Relaxed structures from a DFT study of the gas-phase abstraction RhF6 + H → RhF5 + HF

They can include metastable forms and fragments. Learned potentials proposed many of the starting structures.

The products' complex (6 F, 1 H and 1 Rh atoms, triplet), relaxed in ωB97X-D3(BJ):
8
pbc="F F F"
Rh 0.264 -0.281 -0.177
F 0.892 1.432 0.248
F -1.539 0.59 0.661
F -0.469 -1.932 -0.55
F 0.6 -0.794 1.523
F -0.36 0.368 -1.744
F 1.84 -0.84 -0.838
H -1.228 1.457 0.877
